Relaxed structures: Pm-3m AuZn(100) on P4/nmm HfSiS(001)

5 cells of AuZn(100) on 4 of HfSiS(001), with [02-1] along [100]; the film is strained by +0.1% and +0.1% in the plane and +0.0% along its normal. The learned potential PET-MAD placed the film on the substrate, for up to three pairs of terminations. DFT then relaxed up to 6 Å on each side of the interface, with the rest of the substrate held and the rest of the film rigid, and the same atoms of each slab alone.

The interface (20 Au, 16 Hf, 16 S, 16 Si and 20 Zn atoms), relaxed in r2SCAN+rVV10:
88
Lattice="7.0297 0 0 0 7.0297 0 0 0 40.32" pbc="T T F"
S 1.757 0.002 6.652
S 5.272 0.002 6.652
S 1.757 3.517 6.652
S 5.272 3.517 6.652
Hf 0 1.759 7.628
Hf 3.515 1.759 7.628
Hf 0 5.274 7.628
Hf 3.515 5.274 7.628
Si 3.511 0.001 9.74
Si 7.026 0.001 9.74
Si 1.756 1.758 9.74
Si 5.271 1.758 9.74
Si 3.511 3.516 9.74
Si 7.026 3.516 9.74
Si 1.756 5.273 9.74
Si 5.271 5.273 9.74
Hf 1.757 0 11.864
Hf 5.272 0 11.864
Hf 1.757 3.515 11.864
Hf 5.272 3.515 11.864
S 0 1.757 12.753
S 3.515 1.757 12.753
S 0 5.272 12.753
S 3.515 5.272 12.753
S 1.757 0 14.686
S 5.272 0 14.686
S 1.757 3.515 14.686
S 5.272 3.515 14.686
Hf 0 1.757 15.575
Hf 3.515 1.757 15.575
Hf 0 5.272 15.575
Hf 3.515 5.272 15.575
Si 3.517 0.003 17.718
Si 1.754 1.759 17.718
Si 5.267 1.76 17.734
Si 3.517 3.52 17.734
Si 7.027 3.51 17.734
Si 1.761 5.27 17.718
Si 5.277 5.27 17.734
Si 7.027 7.026 17.718
Hf 1.757 0 19.824
Hf 5.272 0 19.851
Hf 1.757 3.515 19.85
Hf 5.272 3.515 19.886
S 7.002 1.699 20.805
S 3.456 1.785 20.806
S 0.058 5.244 20.806
S 3.542 5.33 20.805
Zn 6.483 0.689 22.985
Zn 2.449 2.306 22.987
Zn 5.273 3.517 23.043
Zn 1.072 4.727 22.986
Zn 4.064 6.346 22.986
Au 1.759 0.002 24.044
Au 4.469 1.453 24.503
Au 0.309 2.71 24.497
Au 3.21 4.324 24.5
Au 6.08 5.582 24.501
Zn 6.727 0.673 25.982
Zn 2.429 2.066 25.982
Zn 5.276 3.518 26.033
Zn 1.089 4.968 25.983
Zn 3.824 6.361 25.983
Au 1.761 0.002 27.555
Au 4.595 1.391 27.56
Au 0.372 2.837 27.56
Au 3.149 4.197 27.56
Au 5.956 5.645 27.561
Zn 6.682 0.706 29.091
Zn 2.464 2.112 29.091
Zn 5.276 3.517 29.091
Zn 1.058 4.923 29.091
Zn 3.87 6.329 29.091
Au 1.759 0.001 30.628
Au 4.571 1.407 30.628
Au 0.353 2.813 30.628
Au 3.165 4.219 30.628
Au 5.977 5.625 30.628
Zn 6.674 0.702 32.288
Zn 2.457 2.108 32.288
Zn 5.268 3.513 32.288
Zn 1.051 4.919 32.288
Zn 3.862 6.325 32.288
Au 4.563 1.403 33.696
Au 0.345 2.809 33.696
Au 3.157 4.215 33.696
Au 5.969 5.621 33.696
Au 1.751 7.027 33.696

The strained slab of Pm-3m AuZn(100) alone (20 Au and 20 Zn atoms), relaxed in r2SCAN+rVV10:
40
Lattice="7.0297 0 0 0 7.0297 0 0 0 25.6" pbc="T T F"
Zn 3.944 3.833 7.272
Au 6.38 3.198 7.895
Zn 3.816 6.235 7.865
Zn 1.228 4.877 8.015
Zn 6.508 0.708 8.133
Zn 1.711 2.326 8.083
Au 4.134 1.61 8.621
Au 1.726 0.034 9.284
Au 5.925 5.552 9.318
Au 3.153 4.272 9.758
Zn 5.531 3.2 10.475
Zn 6.638 0.666 10.85
Zn 3.95 6.599 10.752
Zn 2.463 2.054 10.877
Zn 0.951 4.931 10.911
Au 0.344 2.805 12.346
Au 4.621 1.492 12.403
Au 5.895 5.585 12.414
Au 1.784 7.021 12.422
Au 3.181 4.209 12.533
Zn 6.687 0.709 13.935
Zn 2.469 2.115 13.935
Zn 5.281 3.52 13.935
Zn 1.063 4.926 13.935
Zn 3.875 6.332 13.935
Au 1.764 0.004 15.472
Au 4.576 1.41 15.472
Au 0.359 2.816 15.472
Au 3.171 4.222 15.472
Au 5.982 5.628 15.472
Zn 6.68 0.704 17.132
Zn 2.462 2.11 17.132
Zn 5.274 3.516 17.132
Zn 1.056 4.922 17.132
Zn 3.868 6.328 17.132
Au 1.756 0 18.54
Au 4.568 1.406 18.54
Au 0.35 2.812 18.54
Au 3.162 4.218 18.54
Au 5.974 5.624 18.54

The interface (20 Au, 16 Hf, 16 S, 16 Si and 20 Zn atoms), relaxed in r2SCAN+rVV10:
88
Lattice="7.0297 0 0 0 7.0297 0 0 0 40.32" pbc="T T F"
S 1.757 0.002 6.601
S 5.272 0.002 6.601
S 1.757 3.517 6.601
S 5.272 3.517 6.601
Hf 0 1.759 7.576
Hf 3.515 1.759 7.576
Hf 0 5.274 7.576
Hf 3.515 5.274 7.576
Si 3.511 0.001 9.688
Si 7.026 0.001 9.688
Si 1.756 1.758 9.689
Si 5.271 1.758 9.689
Si 3.511 3.516 9.688
Si 7.026 3.516 9.688
Si 1.756 5.273 9.689
Si 5.271 5.273 9.689
Hf 1.757 0 11.813
Hf 5.272 0 11.813
Hf 1.757 3.515 11.813
Hf 5.272 3.515 11.813
S 0 1.757 12.702
S 3.515 1.757 12.702
S 0 5.272 12.702
S 3.515 5.272 12.702
S 1.757 0 14.634
S 5.272 0 14.634
S 1.757 3.515 14.634
S 5.272 3.515 14.634
Hf 0 1.757 15.523
Hf 3.515 1.757 15.523
Hf 0 5.272 15.523
Hf 3.515 5.272 15.523
Si 0.004 0.003 17.683
Si 1.762 1.756 17.684
Si 5.277 1.754 17.669
Si 0.008 3.514 17.671
Si 3.518 3.514 17.669
Si 1.759 5.274 17.688
Si 5.273 5.271 17.667
Si 3.516 7.025 17.684
Hf 1.763 0 19.84
Hf 5.283 0 19.811
Hf 1.765 3.507 19.819
Hf 5.271 3.518 19.783
S 3.554 1.737 20.7
S 7.007 5.264 20.715
S 0.013 1.798 20.753
S 3.527 5.251 20.754
Au 4.981 1.071 23.007
Au 1.106 2.779 23.006
Au 3.799 3.941 23.039
Au 6.447 5.511 23.13
Au 2.117 6.997 23.059
Zn 0.073 0.64 24.525
Zn 5.85 3.255 24.45
Zn 1.661 4.8 24.505
Zn 3.02 1.982 24.633
Zn 4.319 6.138 24.562
Au 6.549 5.436 26.004
Au 0.823 2.652 26.079
Au 3.722 4.108 26.134
Au 2.271 6.873 26.105
Au 5.081 1.282 26.169
Zn 0.172 0.506 27.621
Zn 2.945 1.98 27.607
Zn 1.568 4.746 27.632
Zn 4.446 6.183 27.633
Zn 5.805 3.404 27.658
Au 5.098 1.253 29.192
Au 0.88 2.659 29.192
Au 3.692 4.065 29.192
Au 6.504 5.471 29.192
Au 2.286 6.877 29.192
Zn 0.176 0.552 30.722
Zn 2.988 1.958 30.722
Zn 5.8 3.364 30.722
Zn 1.582 4.77 30.722
Zn 4.394 6.176 30.722
Au 5.094 1.253 32.333
Au 0.876 2.659 32.333
Au 3.688 4.065 32.333
Au 6.5 5.471 32.333
Au 2.282 6.877 32.333
Zn 0.171 0.551 33.7
Zn 2.983 1.957 33.7
Zn 5.795 3.363 33.7
Zn 1.577 4.769 33.7
Zn 4.389 6.175 33.7

The strained slab of Pm-3m AuZn(100) alone (20 Au and 20 Zn atoms), relaxed in r2SCAN+rVV10:
40
Lattice="7.0297 0 0 0 7.0297 0 0 0 24" pbc="T T F"
Au 2.204 0.025 6.733
Au 4.936 1.159 6.727
Au 1.072 2.769 6.732
Au 3.814 3.902 6.731
Au 6.525 5.465 6.771
Zn 0.111 0.634 8.111
Zn 5.897 3.283 8.126
Zn 1.683 4.853 8.127
Zn 4.338 6.101 8.123
Zn 3.008 1.964 8.355
Au 6.522 5.478 9.699
Au 5.163 1.246 9.777
Au 0.857 2.669 9.778
Au 3.724 4.114 9.78
Au 2.295 6.839 9.777
Zn 3.011 1.96 11.245
Zn 0.211 0.535 11.293
Zn 5.81 3.385 11.29
Zn 1.584 4.759 11.288
Zn 4.433 6.192 11.291
Au 5.12 1.258 12.834
Au 0.902 2.663 12.834
Au 3.714 4.069 12.834
Au 6.526 5.475 12.834
Au 2.308 6.881 12.834
Zn 0.198 0.556 14.364
Zn 3.01 1.962 14.364
Zn 5.822 3.368 14.364
Zn 1.604 4.774 14.364
Zn 4.416 6.18 14.364
Au 5.116 1.257 15.976
Au 0.898 2.663 15.976
Au 3.71 4.069 15.976
Au 6.522 5.475 15.976
Au 2.304 6.881 15.976
Zn 0.193 0.555 17.342
Zn 3.005 1.962 17.342
Zn 5.817 3.367 17.342
Zn 1.599 4.773 17.342
Zn 4.411 6.179 17.342
